Relaxed structures from a DFT study of these cases:
- a Si dangling bond (backed by two Ge and one Si) with Al in place of the Si near the interface of HfO2/SiO2 on Si0.75Ge0.25(001) strained to Si
- a Si dangling bond (backed by two Ge and one Si) near the interface of HfO2/SiO2 on Si0.75Ge0.25(001) strained to Si

They can include metastable forms and reference structures, such as a clean host or a free molecule. Learned potentials proposed many of the starting structures, and made any amorphous part.

A periodic cell (AlGe22H3Hf33O130Si99, charge -2), relaxed in r2SCAN:
288
Lattice="10.8885 0 0 0 10.8885 0 1.0626 -0.3853 38.1647" pbc="T T T"
O 2.891 2.743 0.034
O 8.294 8.181 0.091
Si 4.079 3.853 0.23
Si 9.478 9.292 0.212
Al 9.157 3.616 0.295
Si 2.012 7.067 0.321
Si 4.076 9.405 0.298
Si 1.635 1.747 0.354
Si 7.502 1.792 0.426
Si 7.197 7.031 0.435
Si 0.249 8.156 1.508
Ge 2.849 0.067 1.564
Si 8.522 0.081 1.619
Si 5.708 2.766 1.593
Si 3.097 5.505 1.643
Ge 0.098 2.838 1.69
Ge 8.356 5.441 1.673
Ge 5.591 8.223 1.655
Si 4.316 1.405 2.939
Ge 1.585 4.206 2.997
Si 9.803 6.816 2.964
Si 1.532 9.534 2.979
Ge 7.054 9.642 2.973
Si 9.815 1.348 3.105
Si 6.968 4.123 3.066
Si 4.353 6.817 3.115
Si 0.257 -0.019 4.448
Si 5.636 0.066 4.368
Ge 2.955 2.749 4.369
Si 8.38 2.741 4.37
Si 0.216 5.519 4.414
Si 2.926 8.209 4.371
Ge 8.419 8.184 4.361
Si 5.679 5.469 4.49
Si 7.009 1.402 5.727
Si 1.593 1.377 5.798
Si 4.286 4.126 5.784
Si 9.749 4.109 5.762
Si 7.052 6.833 5.817
Si 1.573 6.862 5.751
Si 9.761 9.549 5.777
Si 4.306 9.567 5.763
Ge 8.369 0.031 7.129
Ge 5.637 2.733 7.136
Si 2.973 0.053 7.159
Si 0.218 2.743 7.15
Ge 2.917 5.49 7.155
Si 8.422 5.481 7.161
Si 5.67 8.2 7.157
Ge 11.077 8.16 7.165
Si 9.751 1.385 8.523
Si 1.55 4.116 8.543
Ge 7.017 4.132 8.538
Si 4.328 6.827 8.539
Si 7.021 9.55 8.549
Ge 1.581 9.574 8.539
Si 4.31 1.381 8.573
Si 9.738 6.803 8.594
Si 5.701 0.034 9.926
Si 11.047 0.012 9.902
Si 2.959 2.801 9.893
Si 5.643 5.477 9.936
Si 11.105 5.453 9.949
Si 8.373 8.192 9.935
Ge 8.368 2.705 9.954
Ge 2.973 8.179 9.956
Si 1.562 1.402 11.129
Si 9.714 4.12 11.29
Si 1.569 6.808 11.331
Si 6.994 6.835 11.283
Si 4.386 9.568 11.288
Si 9.707 9.553 11.35
Si 7.008 1.342 11.401
Si 4.322 4.121 11.354
Ge 2.965 0.109 12.505
Ge 11.064 2.657 12.545
Si 2.984 5.534 12.703
Ge 8.337 5.478 12.688
Ge 5.687 8.191 12.746
Si 11.102 8.182 12.679
Si 8.342 -0.023 12.797
Si 5.666 2.729 12.759
Ge 1.571 4.069 13.889
Si 1.651 9.598 13.876
Si 4.293 1.33 14.077
Si 9.777 1.315 14.068
Si 9.749 6.846 14.077
Si 6.989 4.102 14.157
Si 4.245 6.909 14.189
Ge 7.042 9.519 14.35
Si 2.645 2.496 15.233
Si 10.921 5.207 15.229
Si 0.551 0.174 15.301
Si 8.715 2.967 15.317
Si 5.848 5.753 15.447
Si 3.265 8.769 15.351
Si 5.059 10.414 15.396
Si 8.259 7.826 15.626
O 1.574 1.371 15.759
O 9.82 4.097 15.811
O 7.07 6.743 15.906
H 0.794 5.815 16.342
O 3.072 3.288 16.591
O 8.172 2.195 16.661
O 11.191 10.244 16.716
H 5.298 -0.044 16.806
O 2.479 8.647 16.831
O 5.13 5.391 16.875
O 8.905 8.062 17.132
Si 1.279 9.358 17.682
Si 2.598 3.365 18.13
O 6.475 3.531 18.083
Si 7.863 2.7 18.163
O 10.042 5.896 18.18
O 1.073 3.959 18.251
Si 5.317 4.641 18.282
Si 9.793 7.488 18.366
O 11.224 8.243 18.388
O 9.23 3.45 18.664
O 2.689 1.892 18.767
O 3.829 4.211 18.802
Si 10.506 4.473 18.82
O 1.961 10.255 18.85
O 7.466 1.472 19.116
O 5.944 5.567 19.459
Si 2.07 0.743 19.702
O 9.01 7.725 19.799
O 0.567 1.262 20.066
O 6.668 10.05 20.141
Si 7.535 0.524 20.411
O 10.724 4.712 20.395
O 9.131 0.233 20.603
Si 6.382 5.17 20.971
O 2.927 0.556 21.054
Si 10.387 1.013 21.227
O 7.825 4.508 21.241
Si 9.193 7.971 21.395
Hf 5.992 8.78 21.474
O 5.276 4.14 21.602
O 6.381 6.639 21.681
O 7.078 1.192 21.8
O 3.243 5.733 21.84
O 10.363 8.931 21.76
Hf 9.711 4.443 22.002
O 4.138 8.205 22.022
O 10.023 2.397 22.068
O 9.315 6.559 22.246
O 7.853 8.551 22.219
O 2.845 3.121 22.337
O 1.542 7.673 22.32
Si 3.884 4.342 22.367
O 11.031 0.258 22.51
Si 3.009 7.167 22.535
O 5.405 10.244 22.736
Hf 3.148 1.019 22.974
O 11.282 4.791 23.317
Hf 0.688 9.214 23.297
O 2.579 9.931 23.449
Hf 7.573 6.621 23.505
Hf 6.59 0.828 23.696
O 4.922 1.942 23.729
O 1.573 1.794 23.904
O 3.837 4.573 24.026
O 6.457 4.994 23.988
Hf 10.425 1.518 24.134
O 8.847 4.848 24.119
O 8.402 1.967 24.166
O 3.343 7.192 24.209
O 5.872 7.602 24.203
Hf 4.43 9.187 24.299
Hf 1.838 3.803 24.35
O 11.452 7.808 24.827
Hf 10.419 6.012 24.905
O 10.629 10.579 24.905
O 8.721 7.438 24.956
O 6.201 10.132 25.063
O 3.702 0.323 25.203
Hf 7.481 3.585 25.178
Hf 5.029 5.913 25.155
O 10.982 3.057 25.429
O 1.371 5.465 25.633
O 6.571 1.66 25.706
Hf 4.516 2.185 25.856
O 2.69 3.001 26.086
O 5.573 4.003 26.106
Hf 2.143 7.302 26.185
O 3.704 8.753 26.198
O 6.685 6.266 26.487
O 3.746 6.01 26.676
O 8.58 9.761 26.691
O 9.785 5.984 26.78
Hf 6.774 -0.255 26.931
O 1.438 0.76 27.02
Hf 8.283 7.583 26.954
O 1.264 9.104 27.035
Hf 10.499 10.4 26.962
O 7.983 3.747 27.066
Hf 3.012 10.464 27.065
O 9.907 1.437 27.198
Hf 0.923 2.697 27.333
O 4.699 0.874 27.506
O 6.49 8.792 27.727
Hf 6.494 4.904 28.054
O 1.93 6.89 28.238
O 9.957 7.938 28.185
O 7.254 1.123 28.359
O 10.37 3.902 28.374
Hf 8.858 2.479 28.542
O 2.215 3.782 28.494
O 4.877 3.691 28.644
Hf 3.371 5.451 28.668
O 8.011 6.156 28.711
Hf 9.942 5.84 28.918
O 5.208 6.385 29.011
O 2.753 9.711 29.032
O 10.603 10.32 29.042
Hf 0.821 8.498 29.146
Hf 5.574 1.874 29.352
O 0.901 1.857 29.512
O 7.284 3.464 29.561
Hf 5.739 8.318 29.551
O 5.393 10.481 29.819
O 3.703 1.501 30.039
O 11.051 6.922 30.276
O 9.261 1.867 30.432
Hf 2.331 2.961 30.373
O 2.873 5.107 30.548
O 7.353 8.159 30.524
Hf 3.589 10.359 30.684
Hf 10.88 0.476 30.752
O 9.523 4.642 30.931
O 4.383 8.468 31.054
O 0.901 9.347 31.053
O 5.826 2.501 31.388
Hf 7.905 3.239 31.556
O 1.929 0.847 31.754
O 1.034 3.668 31.838
Si 7.687 8.385 32.089
O 3.484 3.373 32.225
Si 10.554 4.479 32.16
O 7.047 4.923 32.231
Hf 11.145 7.855 32.315
O 9.855 0.077 32.434
O 2.374 7.201 32.423
O 9.152 7.834 32.353
O 7.437 9.941 32.417
Hf 2.494 5.172 32.635
Si 4.815 2.593 32.672
O 7.782 1.689 32.763
O 11.218 5.802 32.796
O 6.483 7.582 32.923
O 3.184 9.831 32.863
O 4.241 1.104 33.02
Si 8.373 0.226 33.064
O 4.704 5.938 33.099
Hf 4.03 7.944 33.132
Si 2.725 0.472 33.151
O 9.742 3.576 33.27
Si 6.354 5.926 33.259
O 5.418 3.312 34.001
O 11.173 8.706 34.095
O 1.89 0.792 34.454
O 2.432 5.181 34.589
O 8.192 0.014 34.673
O 7.164 5.821 34.665
Si 9.933 3.391 34.947
O 3.394 7.595 34.977
O 11.467 2.855 35.294
O 8.723 2.436 35.388
O 9.248 7.434 35.384
O 3.454 2.55 35.463
Si 5.085 2.784 35.537
O 9.575 4.866 35.495
Si 10.738 8.119 35.534
O 6.129 1.521 35.629
Si 1.939 1.936 35.623
Si 2.425 6.429 35.62
Si 7.737 1.173 35.712
Si 8.45 6.047 35.656
O 11.8 6.947 35.867
O 5.457 3.78 36.769
O 10.822 9.201 36.763
O 1.919 1.182 37.049
O 2.842 5.87 37.081
O 7.806 6.038 37.137
O 8.02 0.668 37.199
H 5.78 9.582 37.244
O 4.031 7.912 37.979

A periodic cell (AlGe22H3Hf33O130Si99), relaxed in HSE06:
288
Lattice="10.8885 0 0 0 10.8885 0 1.0626 -0.3853 38.1647" pbc="T T T"
O 2.902 2.724 0.088
O 8.297 8.172 0.131
Si 4.084 3.839 0.236
Si 9.491 9.269 0.207
Si 2.02 7.053 0.31
Si 4.08 9.391 0.298
Si 1.67 1.698 0.365
Si 7.417 1.673 0.449
Si 7.167 7.052 0.43
Al 9.063 3.497 0.586
Si 0.263 8.139 1.507
Ge 2.866 0.037 1.588
Si 8.528 0.035 1.644
Si 5.691 2.736 1.62
Si 3.107 5.498 1.64
Ge 0.163 2.784 1.733
Ge 8.331 5.486 1.692
Ge 5.583 8.222 1.677
Si 4.316 1.372 2.974
Ge 1.61 4.213 3.015
Si 9.832 6.809 2.975
Si 1.537 9.51 2.986
Ge 7.055 9.615 3.005
Si 9.807 1.321 3.132
Si 6.977 4.088 3.084
Si 4.359 6.797 3.121
Si 5.645 0.046 4.394
Ge 2.963 2.738 4.383
Si 8.388 2.72 4.403
Si 0.226 5.507 4.428
Si 2.934 8.19 4.378
Ge 8.436 8.163 4.375
Si 0.274 -0.032 4.456
Si 5.701 5.457 4.491
Si 7.013 1.384 5.746
Si 1.605 1.367 5.805
Si 4.304 4.11 5.783
Si 9.762 4.097 5.773
Si 7.069 6.82 5.823
Si 1.585 6.852 5.757
Si 4.309 9.545 5.77
Si 9.769 9.539 5.779
Ge 8.382 0.017 7.136
Ge 5.647 2.723 7.145
Si 2.987 0.042 7.161
Si 0.231 2.734 7.157
Ge 2.937 5.483 7.153
Si 8.438 5.469 7.168
Ge 0.205 8.156 7.168
Si 5.68 8.188 7.16
Si 9.761 1.377 8.528
Si 1.57 4.105 8.539
Ge 7.028 4.123 8.544
Si 4.34 6.821 8.543
Ge 1.595 9.57 8.543
Si 4.317 1.372 8.577
Si 9.747 6.802 8.593
Si 7.031 9.537 8.55
Si 5.711 0.026 9.922
Si 11.057 0.003 9.907
Si 2.97 2.793 9.891
Si 11.121 5.448 9.938
Si 5.652 5.47 9.939
Si 8.381 8.186 9.932
Ge 8.381 2.7 9.952
Ge 2.986 8.176 9.954
Si 1.573 1.398 11.122
Si 4.328 4.113 11.348
Si 9.726 4.119 11.277
Si 1.581 6.805 11.321
Si 7.003 6.834 11.276
Si 9.714 9.543 11.343
Si 4.396 9.564 11.282
Si 7.017 1.339 11.39
Ge 2.978 0.109 12.498
Ge 11.075 2.658 12.537
Si 2.998 5.535 12.694
Ge 8.352 5.479 12.68
Ge 5.702 8.189 12.742
Si 11.111 8.177 12.67
Si 8.352 -0.029 12.788
Si 5.674 2.728 12.751
Ge 1.581 4.074 13.874
Si 1.662 9.592 13.859
Si 4.303 1.331 14.07
Si 9.781 1.316 14.054
Si 6.999 4.103 14.141
Si 9.756 6.85 14.07
Si 4.255 6.91 14.179
Ge 7.051 9.519 14.342
Si 2.65 2.497 15.222
Si 10.924 5.205 15.217
Si 0.559 0.17 15.279
Si 8.717 2.965 15.305
Si 3.272 8.768 15.338
Si 5.858 5.752 15.439
Si 5.068 10.413 15.385
Si 8.264 7.828 15.622
O 1.579 1.368 15.717
O 9.821 4.096 15.774
O 7.077 6.745 15.877
H 0.791 5.808 16.335
O 8.171 2.2 16.643
O 3.059 3.29 16.576
O 11.203 10.24 16.685
H 5.305 -0.051 16.794
O 2.488 8.651 16.809
O 5.142 5.388 16.858
O 8.908 8.066 17.119
Si 1.287 9.362 17.659
Si 7.863 2.707 18.146
Si 2.588 3.378 18.116
O 6.469 3.523 18.061
O 1.07 3.979 18.236
O 10.049 5.912 18.167
Si 5.318 4.636 18.266
Si 9.801 7.499 18.356
O 11.231 8.252 18.362
O 9.223 3.472 18.631
O 2.666 1.907 18.751
O 3.827 4.215 18.776
Si 10.502 4.485 18.804
O 1.966 10.265 18.818
O 7.481 1.483 19.106
O 5.944 5.556 19.445
Si 2.053 0.749 19.673
O 9.028 7.743 19.79
O 11.434 1.245 20.043
O 6.654 10.068 20.128
Si 7.522 0.538 20.402
O 10.705 4.708 20.379
O 9.111 0.24 20.621
O 2.91 0.568 21.024
Si 6.364 5.175 20.962
Si 10.379 1.015 21.216
O 7.803 4.523 21.254
Si 9.186 7.974 21.387
Hf 5.982 8.786 21.447
O 5.255 4.154 21.595
O 6.354 6.646 21.664
O 7.047 1.207 21.785
O 3.227 5.753 21.833
O 10.338 8.937 21.791
Hf 9.695 4.449 21.986
O 4.14 8.22 22.047
O 10.02 2.398 22.059
O 9.302 6.561 22.232
O 7.833 8.541 22.193
O 2.83 3.142 22.332
O 1.543 7.702 22.312
Si 3.865 4.362 22.356
O 11.041 0.271 22.496
Si 3.001 7.183 22.535
O 5.408 10.243 22.732
Hf 3.112 1.03 22.932
O 11.257 4.794 23.313
Hf 0.687 9.229 23.295
O 2.584 9.952 23.444
Hf 7.556 6.62 23.483
Hf 6.56 0.84 23.675
O 4.869 1.923 23.729
O 1.568 1.815 23.888
O 3.822 4.591 24.011
O 6.45 4.997 23.993
Hf 10.42 1.536 24.111
O 8.834 4.853 24.107
O 8.388 1.972 24.161
O 3.331 7.201 24.207
O 5.863 7.593 24.213
Hf 1.825 3.823 24.341
Hf 4.431 9.183 24.284
O 11.442 7.82 24.823
Hf 10.405 6.024 24.885
O 8.703 7.425 24.945
O 10.624 10.604 24.895
O 6.202 10.146 25.049
O 3.693 0.322 25.232
Hf 7.479 3.595 25.177
Hf 5.022 5.907 25.156
O 10.984 3.053 25.425
O 1.354 5.475 25.616
O 6.552 1.668 25.681
Hf 4.515 2.177 25.864
O 2.693 2.997 26.057
O 5.564 3.997 26.099
Hf 2.138 7.305 26.171
O 3.691 8.763 26.184
O 6.674 6.261 26.5
O 3.732 6.014 26.672
O 8.591 9.751 26.679
O 9.769 5.983 26.765
Hf 6.81 -0.257 26.909
Hf 8.279 7.567 26.943
Hf 10.511 10.411 26.947
O 1.439 0.76 27.026
O 1.266 9.108 27.034
O 7.963 3.741 27.072
Hf 3.004 10.458 27.072
O 9.909 1.439 27.204
Hf 0.916 2.695 27.325
O 4.669 0.891 27.509
O 6.483 8.819 27.729
Hf 6.487 4.905 28.063
O 1.914 6.881 28.224
O 9.958 7.918 28.175
O 7.232 1.126 28.339
O 10.359 3.899 28.377
Hf 8.846 2.477 28.537
O 2.216 3.768 28.484
O 4.884 3.676 28.642
Hf 3.357 5.449 28.655
O 8.014 6.148 28.712
Hf 9.946 5.848 28.892
O 5.19 6.392 29.011
O 2.764 9.693 29.034
O 10.605 10.306 29.027
Hf 0.818 8.493 29.136
Hf 5.562 1.857 29.365
O 0.891 1.86 29.526
O 7.275 3.452 29.568
Hf 5.729 8.331 29.555
O 5.369 10.486 29.819
O 3.694 1.499 30.057
O 11.039 6.921 30.271
O 9.234 1.835 30.418
Hf 2.324 2.963 30.375
O 2.846 5.099 30.535
O 7.338 8.176 30.533
Hf 10.868 0.468 30.736
Hf 3.569 10.359 30.696
O 9.529 4.58 31.01
O 0.905 9.341 31.04
O 4.397 8.49 31.082
O 5.839 2.452 31.409
Hf 7.898 3.231 31.545
O 1.92 0.834 31.761
O 1.062 3.657 31.878
Si 7.696 8.4 32.09
O 3.517 3.392 32.202
Si 10.582 4.454 32.217
O 7.041 4.905 32.243
Hf 11.149 7.846 32.301
O 9.162 7.857 32.342
O 9.871 0.073 32.432
O 2.394 7.204 32.427
O 7.448 9.957 32.426
Hf 2.519 5.18 32.627
Si 4.814 2.583 32.675
O 7.838 1.715 32.804
O 11.241 5.803 32.796
O 6.516 7.583 32.941
O 3.174 9.838 32.891
O 4.213 1.116 33.049
Si 8.397 0.234 33.063
O 4.727 5.956 33.118
Hf 4.039 7.954 33.143
Si 2.704 0.476 33.163
Si 6.376 5.93 33.264
O 9.832 3.577 33.384
O 5.407 3.295 34.014
O 11.181 8.674 34.101
O 1.862 0.836 34.456
O 2.443 5.17 34.587
O 8.224 0.01 34.674
O 7.204 5.794 34.664
Si 9.971 3.381 35.025
O 3.408 7.588 34.992
O 9.277 7.389 35.406
O 8.804 2.391 35.511
O 3.475 2.518 35.521
Si 5.102 2.766 35.543
O 11.481 2.862 35.486
Si 10.759 8.088 35.534
O 6.169 1.526 35.638
O 9.568 4.815 35.648
Si 2.445 6.417 35.614
Si 7.765 1.149 35.717
Si 1.959 1.918 35.668
Si 8.456 6.024 35.682
O 11.825 6.932 35.892
O 5.468 3.75 36.79
O 10.826 9.172 36.77
O 1.948 1.131 37.079
O 2.859 5.852 37.082
O 7.771 6.06 37.148
O 7.996 0.593 37.204
H 5.791 9.572 37.254
O 4.033 7.904 37.994

A periodic cell (AlGe22H3Hf33O130Si99, charge -1, net moment 1 μB), relaxed in HSE06:
288
Lattice="10.8885 0 0 0 10.8885 0 1.0626 -0.3853 38.1647" pbc="T T T"
O 2.886 2.732 0.068
O 8.296 8.172 0.125
Si 4.075 3.837 0.244
Si 9.476 9.282 0.225
Al 9.156 3.608 0.262
Si 2.007 7.062 0.327
Si 4.07 9.397 0.308
Si 1.629 1.737 0.37
Si 7.499 1.785 0.44
Si 7.199 7.019 0.447
Si 0.245 8.143 1.52
Ge 2.844 0.057 1.577
Si 8.515 0.071 1.629
Si 5.705 2.751 1.61
Si 3.089 5.496 1.646
Ge 0.076 2.822 1.697
Ge 8.35 5.414 1.679
Ge 5.586 8.21 1.662
Si 4.311 1.389 2.954
Ge 1.573 4.196 2.994
Si 9.8 6.796 2.965
Si 1.525 9.523 2.986
Ge 7.046 9.63 2.981
Si 9.806 1.334 3.119
Si 6.959 4.113 3.081
Si 4.347 6.804 3.119
Si 5.632 0.054 4.377
Ge 2.945 2.743 4.368
Si 8.372 2.73 4.38
Si 0.213 5.509 4.418
Si 2.921 8.198 4.372
Ge 8.416 8.168 4.359
Si 0.253 -0.027 4.454
Si 5.676 5.46 4.495
Si 7.003 1.392 5.729
Si 1.57 6.854 5.747
Si 1.591 1.371 5.797
Si 4.277 4.115 5.78
Si 9.745 4.1 5.761
Si 7.05 6.828 5.816
Si 9.753 9.537 5.772
Si 4.299 9.554 5.761
Ge 8.365 0.021 7.126
Si 0.214 2.739 7.148
Ge 5.631 2.725 7.133
Si 2.974 0.048 7.154
Ge 2.915 5.486 7.151
Si 8.423 5.475 7.158
Si 5.667 8.196 7.155
Ge 11.076 8.155 7.161
Si 9.746 1.38 8.519
Si 1.549 4.109 8.537
Ge 7.012 4.126 8.533
Si 4.324 6.826 8.535
Si 7.017 9.544 8.546
Ge 1.58 9.572 8.533
Si 4.305 1.376 8.572
Si 9.733 6.802 8.588
Si 5.698 0.031 9.921
Si 11.043 0.007 9.898
Ge 8.366 2.704 9.945
Si 2.956 2.798 9.885
Si 5.639 5.473 9.931
Si 11.104 5.451 9.939
Ge 2.97 8.179 9.948
Si 8.368 8.19 9.927
Si 1.56 1.401 11.117
Si 4.315 4.118 11.343
Si 9.711 4.12 11.276
Si 1.567 6.808 11.318
Si 6.989 6.837 11.27
Si 9.702 9.548 11.338
Si 4.382 9.567 11.279
Si 7.005 1.344 11.388
Ge 2.963 0.112 12.495
Ge 11.063 2.66 12.535
Si 5.661 2.733 12.748
Si 2.986 5.538 12.692
Ge 8.337 5.483 12.676
Ge 5.689 8.192 12.738
Si 11.098 8.182 12.668
Si 8.342 -0.024 12.786
Ge 1.57 4.076 13.875
Si 1.649 9.595 13.861
Si 4.29 1.334 14.066
Si 9.77 1.319 14.055
Si 6.987 4.106 14.14
Si 9.743 6.853 14.067
Si 4.245 6.911 14.179
Ge 7.041 9.521 14.338
Si 2.641 2.499 15.222
Si 10.911 5.209 15.214
Si 0.55 0.176 15.281
Si 8.706 2.97 15.304
Si 3.263 8.771 15.335
Si 5.85 5.756 15.439
Si 5.058 10.416 15.381
Si 8.255 7.831 15.621
O 1.57 1.373 15.726
O 9.809 4.101 15.78
O 7.068 6.749 15.887
H 0.775 5.812 16.334
O 8.164 2.207 16.649
O 3.056 3.288 16.581
O 11.196 10.249 16.694
H 5.291 -0.048 16.792
O 2.483 8.658 16.814
O 5.141 5.387 16.865
O 8.901 8.067 17.123
Si 1.283 9.368 17.661
Si 2.588 3.379 18.119
O 6.468 3.525 18.081
Si 7.863 2.71 18.152
O 1.069 3.982 18.242
O 10.047 5.916 18.181
Si 5.317 4.64 18.273
Si 9.797 7.505 18.358
O 11.226 8.259 18.366
O 9.223 3.475 18.638
O 2.665 1.911 18.763
O 3.825 4.217 18.782
Si 10.502 4.488 18.809
O 1.962 10.268 18.826
O 7.487 1.484 19.114
O 5.941 5.562 19.453
Si 2.053 0.751 19.682
O 9.027 7.752 19.795
O 11.435 1.247 20.055
O 6.655 10.072 20.14
Si 7.524 0.542 20.411
O 10.709 4.707 20.386
O 9.112 0.242 20.634
O 2.911 0.57 21.033
Si 6.37 5.18 20.968
Si 10.381 1.018 21.229
O 7.809 4.524 21.257
Si 9.19 7.979 21.392
Hf 5.987 8.789 21.46
O 5.261 4.16 21.602
O 6.364 6.651 21.67
O 7.049 1.211 21.794
O 3.232 5.757 21.84
O 10.345 8.937 21.799
Hf 9.701 4.452 21.995
O 4.144 8.222 22.044
O 10.025 2.402 22.07
O 9.304 6.563 22.234
O 7.84 8.548 22.204
O 2.84 3.144 22.34
O 1.548 7.704 22.322
Si 3.871 4.367 22.363
O 11.04 0.271 22.508
Si 3.007 7.187 22.541
O 5.408 10.248 22.743
Hf 3.122 1.031 22.942
O 11.264 4.795 23.321
Hf 0.691 9.23 23.307
Hf 7.566 6.626 23.494
O 2.589 9.953 23.452
Hf 6.567 0.843 23.687
O 4.877 1.927 23.739
O 1.575 1.815 23.892
O 3.827 4.598 24.017
O 6.458 5.003 23.994
Hf 10.427 1.536 24.125
O 8.842 4.857 24.114
O 8.395 1.974 24.169
O 3.341 7.209 24.212
O 5.87 7.601 24.216
Hf 4.436 9.19 24.298
Hf 1.832 3.824 24.351
O 11.451 7.819 24.833
Hf 10.412 6.024 24.903
O 10.63 10.603 24.905
O 8.715 7.428 24.954
O 6.212 10.149 25.059
O 3.703 0.32 25.237
Hf 7.485 3.599 25.185
Hf 5.031 5.91 25.162
O 10.994 3.055 25.432
O 1.365 5.476 25.625
O 6.562 1.67 25.69
Hf 4.525 2.175 25.879
O 2.704 2.997 26.061
O 5.571 3.997 26.095
Hf 2.147 7.306 26.184
O 3.699 8.765 26.196
O 6.687 6.257 26.499
O 3.742 6.015 26.676
O 8.599 9.753 26.693
O 9.779 5.986 26.778
Hf 6.815 -0.255 26.924
O 1.449 0.76 27.024
Hf 8.291 7.566 26.958
O 1.272 9.108 27.044
Hf 10.517 10.415 26.965
O 7.974 3.742 27.076
Hf 3.009 10.457 27.088
O 9.918 1.443 27.212
Hf 0.927 2.696 27.34
O 4.684 0.882 27.513
O 6.489 8.816 27.73
Hf 6.502 4.904 28.07
O 1.938 6.891 28.236
O 9.963 7.919 28.194
O 7.248 1.131 28.348
O 10.373 3.902 28.374
O 2.231 3.77 28.489
Hf 8.861 2.483 28.556
O 4.901 3.669 28.633
Hf 3.368 5.451 28.667
O 8.016 6.158 28.714
Hf 9.947 5.842 28.927
O 5.205 6.385 29.011
O 2.764 9.709 29.047
O 10.613 10.312 29.037
Hf 0.822 8.494 29.153
Hf 5.584 1.868 29.381
O 0.906 1.856 29.52
O 7.293 3.459 29.578
Hf 5.744 8.324 29.561
O 5.396 10.485 29.823
O 3.712 1.503 30.055
O 11.06 6.915 30.276
O 9.26 1.853 30.431
Hf 2.334 2.96 30.382
O 2.874 5.09 30.542
O 7.356 8.172 30.531
Hf 3.6 10.364 30.702
Hf 10.881 0.468 30.756
O 9.538 4.623 30.952
O 4.399 8.479 31.064
O 0.887 9.34 31.053
O 5.838 2.489 31.407
Hf 7.918 3.235 31.578
O 1.931 0.834 31.761
O 1.051 3.665 31.851
Si 7.701 8.385 32.095
O 3.5 3.376 32.221
Si 10.571 4.468 32.18
O 7.056 4.913 32.254
O 9.163 7.83 32.344
Hf 11.152 7.847 32.327
O 9.864 0.076 32.437
O 2.391 7.199 32.426
O 7.455 9.937 32.434
Hf 2.509 5.174 32.642
Si 4.817 2.587 32.682
O 7.802 1.683 32.774
O 11.236 5.797 32.794
O 6.501 7.578 32.925
O 3.193 9.829 32.864
O 4.235 1.101 33.017
Si 8.389 0.222 33.077
O 4.722 5.946 33.109
Hf 4.043 7.942 33.145
Si 2.725 0.465 33.16
O 9.767 3.571 33.293
Si 6.37 5.928 33.272
O 5.412 3.298 34.014
O 11.169 8.695 34.105
O 1.899 0.781 34.465
O 2.446 5.19 34.591
O 8.21 0.012 34.683
O 7.172 5.829 34.679
Si 9.953 3.384 34.973
O 3.408 7.597 34.984
O 11.488 2.847 35.3
O 8.751 2.421 35.409
O 9.261 7.423 35.402
O 3.465 2.525 35.48
Si 5.092 2.766 35.549
O 9.574 4.857 35.505
Si 10.746 8.111 35.547
O 6.148 1.516 35.631
Si 1.948 1.921 35.636
Si 2.438 6.433 35.625
Si 7.754 1.167 35.723
Si 8.457 6.042 35.67
O 11.817 6.95 35.872
O 5.456 3.753 36.788
O 10.824 9.185 36.781
O 1.921 1.175 37.062
O 2.848 5.873 37.086
O 7.815 6.032 37.149
O 8.016 0.664 37.213
H 5.775 9.576 37.258
O 4.019 7.912 38
